Relaxed structures from a DFT study of the gas-phase ligand exchange Ir(MeCp)(chd) + AlCl3 → Ir(chd)Cl + Al(MeCp)Cl2; chd: 1,3-cyclohexadiene

They can include metastable forms and fragments. Learned potentials proposed many of the starting structures.

A free molecule (12 C, 15 H and 1 Ir atoms, singlet), relaxed in ωB97X-D3(BJ):
28
pbc="F F F"
Ir 0.274 -0.506 -0.071
C 1.52 1.77 1.965
H 2.013 1.916 2.941
H 2.161 2.215 1.19
H 0.566 2.316 1.976
C 1.293 0.31 1.698
C 2.219 -0.589 1.073
H 3.191 -0.311 0.668
C 1.647 -1.898 1.068
H 2.102 -2.798 0.657
C 0.362 -1.815 1.689
H -0.324 -2.647 1.847
C 0.144 -0.456 2.108
H -0.709 -0.078 2.668
C -0.238 -1.054 -2.043
H 0.215 -1.911 -2.548
C 0.376 0.242 -2.039
H 1.327 0.435 -2.541
C -0.315 1.189 -1.19
H 0.227 2.123 -0.994
C -1.827 1.343 -1.295
H -2.086 1.919 -2.202
H -2.181 1.936 -0.436
C -2.485 -0.045 -1.305
H -3.179 -0.153 -0.456
H -3.084 -0.201 -2.22
C -1.412 -1.121 -1.198
H -1.796 -2.132 -1.013

A free molecule (1 Al, 6 C, 2 Cl and 7 H atoms, singlet), relaxed in ωB97X-D3(BJ):
16
pbc="F F F"
Al 0.553 0.587 1.23
C -1.324 -1.722 -0.231
H -2.192 -1.473 0.394
H -1.691 -2.079 -1.207
H -0.78 -2.543 0.256
C -0.437 -0.527 -0.424
C -0.844 0.838 -0.431
H -1.867 1.193 -0.293
C 0.303 1.654 -0.691
H 0.322 2.743 -0.716
C 1.426 0.804 -0.788
H 2.461 1.124 -0.907
C 0.977 -0.542 -0.595
H 1.603 -1.435 -0.6
Cl -0.195 -0.683 2.754
Cl 1.686 2.061 2.247

The reactants' complex (1 Al, 12 C, 3 Cl, 15 H and 1 Ir atoms, singlet), relaxed in ωB97X-D3(BJ):
32
pbc="F F F"
Ir -0.22 -0.112 -0.464
C -0.315 1.565 2.422
H -0.025 1.472 3.481
H 0.234 2.411 1.984
H -1.391 1.784 2.376
C 0.006 0.291 1.703
C 1.29 -0.057 1.145
H 2.18 0.568 1.169
C 1.209 -1.379 0.628
H 2.014 -1.944 0.164
C -0.109 -1.911 0.949
H -0.541 -2.83 0.542
C -0.856 -0.834 1.57
H -1.88 -0.905 1.933
C -1.738 0.655 -1.706
H -2.797 0.575 -1.452
C -1.035 -0.384 -2.397
H -1.524 -1.321 -2.678
C 0.382 -0.146 -2.507
H 0.978 -1.004 -2.839
C 0.9 1.211 -2.964
H 0.786 1.3 -4.059
H 1.979 1.262 -2.757
C 0.149 2.329 -2.226
H 0.848 2.956 -1.651
H -0.371 3.003 -2.93
C -0.86 1.719 -1.265
H -1.301 2.426 -0.551
Al 0.432 -2.969 2.81
Cl 1.332 -1.603 4.135
Cl -1.471 -3.671 3.395
Cl 1.714 -4.459 2.041

An intermediate (1 Al, 12 C, 3 Cl, 15 H and 1 Ir atoms, singlet), relaxed in ωB97X-D3(BJ):
32
pbc="F F F"
Ir 0.598 0.221 0.865
C -2.828 -0.295 -1.397
H -2.635 -0.952 -2.26
H -2.875 -0.935 -0.499
H -3.816 0.168 -1.531
C -1.756 0.743 -1.247
C -0.322 0.432 -1.239
H 0.097 -0.448 -1.726
C 0.379 1.617 -0.964
H 1.427 1.797 -1.205
C -0.603 2.718 -0.742
H -0.378 3.684 -1.213
C -1.907 2.077 -1.018
H -2.869 2.591 -0.937
C 2.097 -0.963 1.763
H 2.748 -0.543 2.534
C 0.822 -1.496 2.086
H 0.453 -1.538 3.113
C 0.024 -1.779 0.9
H -1.036 -1.99 1.082
C 0.665 -2.589 -0.221
H 0.769 -3.639 0.098
H -0.012 -2.599 -1.089
C 2.03 -1.975 -0.59
H 2.839 -2.721 -0.526
H 2.031 -1.613 -1.63
C 2.335 -0.802 0.336
H 3.223 -0.217 0.071
Al -0.479 2.894 1.234
Cl -1.454 1.093 2.021
Cl 1.599 2.4 1.771
Cl -1.166 4.657 2.156
